Relaxed structures: R-3m RbSmSe2(10-14) on F-43m AlP(110)

3 cells of RbSmSe2(10-14) on 6 of AlP(110), with [20-2-1] along [1-1-1]; the film is strained by +4.0% and +1.4% in the plane and −0.7% along its normal. The learned potential PET-MAD placed the film on the substrate, for up to three pairs of terminations. DFT then relaxed up to 6 Å on each side of the interface, with the rest of the substrate held and the rest of the film rigid, and the same atoms of each slab alone.

The interface (60 Al, 60 P, 18 Rb, 36 Se and 18 Sm atoms), relaxed in r2SCAN+rVV10:
192
Lattice="7.7267 5.4636 0 -7.7267 10.9272 0 0 0 50.4" pbc="T T F"
P -0.005 1.223 7.229
P -3.868 6.686 7.229
P -0.005 6.686 7.229
P 3.858 6.686 7.229
P -3.868 12.15 7.229
P -0.005 12.15 7.229
Al 1.927 2.326 7.837
Al -1.936 7.79 7.837
Al 1.927 7.79 7.837
Al 5.791 7.79 7.837
Al -1.936 13.253 7.837
Al 1.927 13.253 7.837
Al -0.001 0.003 9.252
P -1.934 4.099 9.346
P 1.93 4.099 9.346
P 5.793 4.099 9.346
Al -3.864 5.466 9.252
Al -0.001 5.466 9.252
Al 3.862 5.466 9.252
P -5.797 9.562 9.346
P -1.934 9.562 9.346
P 1.93 9.562 9.346
Al -3.864 10.93 9.252
Al -0.001 10.93 9.252
P 0 1.342 11.245
P -3.863 6.806 11.245
P 0 6.806 11.245
P 3.863 6.806 11.245
P -3.863 12.269 11.245
P 0 12.269 11.245
Al 1.933 2.717 11.284
Al -1.93 8.181 11.284
Al 1.933 8.181 11.284
Al 5.796 8.181 11.284
Al -1.93 13.644 11.284
Al 1.933 13.644 11.284
Al 0 0 13.191
P -1.932 4.098 13.191
P 1.932 4.098 13.191
P 5.795 4.098 13.191
Al -3.863 5.464 13.191
Al 0 5.464 13.191
Al 3.863 5.464 13.191
P -5.795 9.561 13.191
P -1.932 9.561 13.191
P 1.932 9.561 13.191
Al -3.863 10.927 13.191
Al 0 10.927 13.191
P 0 1.366 15.123
Al -1.932 2.732 15.123
Al 1.932 2.732 15.123
P -3.863 6.83 15.123
P 0 6.83 15.123
P 3.863 6.83 15.123
Al -5.795 8.195 15.123
Al -1.932 8.195 15.123
Al 1.932 8.195 15.123
P -3.863 12.293 15.123
P 0 12.293 15.123
Al -1.932 13.659 15.123
Al 0 0 17.055
P -1.932 4.098 17.055
P 1.932 4.098 17.055
P 5.795 4.098 17.055
Al -3.863 5.464 17.055
Al 0 5.464 17.055
Al 3.863 5.464 17.055
P -5.795 9.561 17.055
P -1.932 9.561 17.055
P 1.932 9.561 17.055
Al -3.863 10.927 17.055
Al 0 10.927 17.055
P 0 1.366 18.986
Al -1.932 2.732 18.986
Al 1.932 2.732 18.986
P -3.863 6.83 18.986
P 0 6.83 18.986
P 3.863 6.83 18.986
Al -5.795 8.195 18.986
Al -1.932 8.195 18.986
Al 1.932 8.195 18.986
P -3.863 12.293 18.986
P 0 12.293 18.986
Al -1.932 13.659 18.986
P 1.899 4.098 20.929
P 5.804 4.115 20.904
Al -0.027 5.471 20.927
Al 3.849 5.456 20.905
P 1.943 9.546 20.913
P -5.811 9.554 20.934
P -1.938 9.553 20.931
Al -3.876 10.916 20.868
Al 0.011 10.909 20.883
Al 3.884 10.894 20.923
Al -0.005 0.04 20.987
P -1.923 4.041 20.983
P -3.918 12.427 22.698
P -0.019 6.841 22.831
P 0.018 12.319 22.816
Al -1.916 13.683 22.84
Al 1.812 2.788 22.918
P -3.845 6.769 22.874
P 3.853 6.806 22.875
Al -5.715 8.178 22.874
Al -1.962 8.175 22.882
Al 1.911 8.185 22.86
P -0.017 1.295 23.05
Al 5.802 8.161 22.983
Al -3.9 10.672 24.131
Al -0.035 10.48 24.218
Al 3.864 4.963 24.295
P -1.937 4.27 24.805
P -2.047 9.537 24.85
P 1.889 9.453 24.827
P 1.862 4.028 24.911
Al 0.089 5.703 24.931
P -5.655 9.412 24.878
Al 3.705 10.94 24.859
P -1.911 14.811 24.873
Al 0.061 16.116 24.92
Se -1.705 3.2 26.853
Se -4.171 6.576 27.062
Rb -0.307 12.552 27.16
Se -7.339 10.886 27.348
Sm -3.83 9.571 27.426
Sm 1.344 2.636 27.549
Sm -1.285 6.169 27.639
Rb 4.801 5.084 27.733
Se -3.705 12.493 27.734
Rb 2.419 8.682 27.829
Se 1.545 5.487 28.044
Se -1.034 9.031 27.986
Se -4.138 9.553 30.369
Se 1.067 2.363 30.463
Se -1.537 5.941 30.566
Rb 2.635 11.65 30.643
Rb 5.261 7.996 30.699
Sm -3.749 12.553 30.714
Rb 0.092 15.327 30.668
Sm 1.349 5.301 30.826
Sm -1.208 8.943 30.804
Se -0.871 11.917 30.916
Se 4.317 4.581 30.975
Se 1.718 8.283 31.013
Se 1.353 5.324 33.685
Se -1.222 8.966 33.685
Se -3.798 12.608 33.685
Rb 0.437 1.867 33.882
Sm 4.304 4.592 33.881
Rb -2.138 5.509 33.882
Sm 1.728 8.235 33.881
Rb -4.714 9.152 33.882
Sm -0.847 11.877 33.881
Se 4.674 7.51 34.078
Se 2.098 11.152 34.078
Se -0.477 14.794 34.078
Se 4.273 4.657 36.81
Se 1.698 8.299 36.81
Se -0.878 11.941 36.81
Rb 0.782 4.842 37.007
Sm 4.649 7.568 37.006
Rb -1.794 8.485 37.007
Sm 2.073 11.21 37.006
Rb -4.369 12.127 37.007
Sm -0.503 14.852 37.006
Se -0.133 1.379 37.204
Se -2.708 5.021 37.204
Se -5.284 8.664 37.204
Se 4.645 7.533 39.88
Se 2.07 11.175 39.88
Se -0.506 14.817 39.88
Sm -0.23 1.346 40.083
Rb 3.691 4.135 40.102
Sm -2.806 4.989 40.083
Rb 1.115 7.777 40.102
Sm -5.381 8.631 40.083
Rb -1.46 11.419 40.102
Se 0.099 4.312 40.171
Se -2.476 7.954 40.171
Se -5.052 11.597 40.171
Se -0.144 1.412 42.934
Sm 0.197 4.377 42.9
Se -2.72 5.054 42.934
Sm -2.379 8.02 42.9
Se -5.295 8.696 42.934
Sm -4.955 11.662 42.9
Se 2.92 3.575 43.345
Rb 3.997 7.072 43.319
Se 0.345 7.218 43.345
Rb 1.422 10.715 43.319
Se -2.231 10.86 43.345
Rb -1.154 14.357 43.319

The strained slab of R-3m RbSmSe2(10-14) alone (18 Rb, 36 Se and 18 Sm atoms), relaxed in r2SCAN+rVV10:
72
Lattice="7.7267 5.4636 0 -7.7267 10.9272 0 0 0 30.24" pbc="T T F"
Rb 4.747 5.009 7.147
Rb 2.172 8.655 7.148
Se -1.954 3.003 7.163
Se -4.529 6.645 7.163
Se -7.105 10.287 7.164
Rb -0.405 12.293 7.15
Se 1.193 5.229 7.515
Se -1.383 8.871 7.515
Se -3.958 12.513 7.515
Sm 0.824 2.235 7.571
Sm -1.751 5.877 7.57
Sm -4.328 9.519 7.571
Se 0.924 2.306 10.351
Sm 1.291 5.296 10.422
Se -1.652 5.948 10.35
Rb 5.09 7.978 10.442
Sm -1.285 8.938 10.422
Se -4.228 9.59 10.351
Rb 2.515 11.617 10.441
Sm -3.861 12.58 10.422
Rb -0.062 15.264 10.443
Se 4.171 4.597 10.61
Se 1.595 8.239 10.61
Se -0.98 11.882 10.61
Se 1.198 5.273 13.362
Se -1.378 8.916 13.362
Se -3.953 12.558 13.362
Rb 0.282 1.816 13.56
Sm 4.149 4.542 13.559
Rb -2.293 5.459 13.56
Sm 1.573 8.184 13.559
Rb -4.869 9.101 13.56
Sm -1.002 11.827 13.559
Se 4.519 7.459 13.756
Se 1.943 11.101 13.756
Se -0.632 14.744 13.756
Se 4.118 4.606 16.488
Se 1.542 8.249 16.488
Se -1.033 11.891 16.488
Rb 0.627 4.792 16.685
Sm 4.493 7.517 16.684
Rb -1.949 8.434 16.685
Sm 1.918 11.16 16.684
Rb -4.524 12.076 16.685
Sm -0.658 14.802 16.684
Se -0.288 1.329 16.881
Se -2.864 4.971 16.881
Se -5.439 8.613 16.881
Se 4.49 7.482 19.558
Se 1.915 11.125 19.558
Se -0.661 14.767 19.558
Sm -0.386 1.296 19.761
Rb 3.536 4.084 19.779
Se -0.056 4.261 19.848
Sm -2.961 4.938 19.761
Rb 0.96 7.727 19.779
Se -2.632 7.904 19.848
Sm -5.537 8.581 19.761
Rb -1.615 11.369 19.779
Se -5.207 11.546 19.848
Se -0.299 1.361 22.611
Sm 0.041 4.327 22.577
Se -2.875 5.004 22.611
Sm -2.534 7.969 22.577
Se -5.45 8.646 22.611
Sm -5.11 11.611 22.577
Se 2.765 3.525 23.022
Rb 3.842 7.022 22.996
Se 0.189 7.167 23.022
Rb 1.267 10.664 22.996
Se -2.386 10.81 23.022
Rb -1.309 14.307 22.996
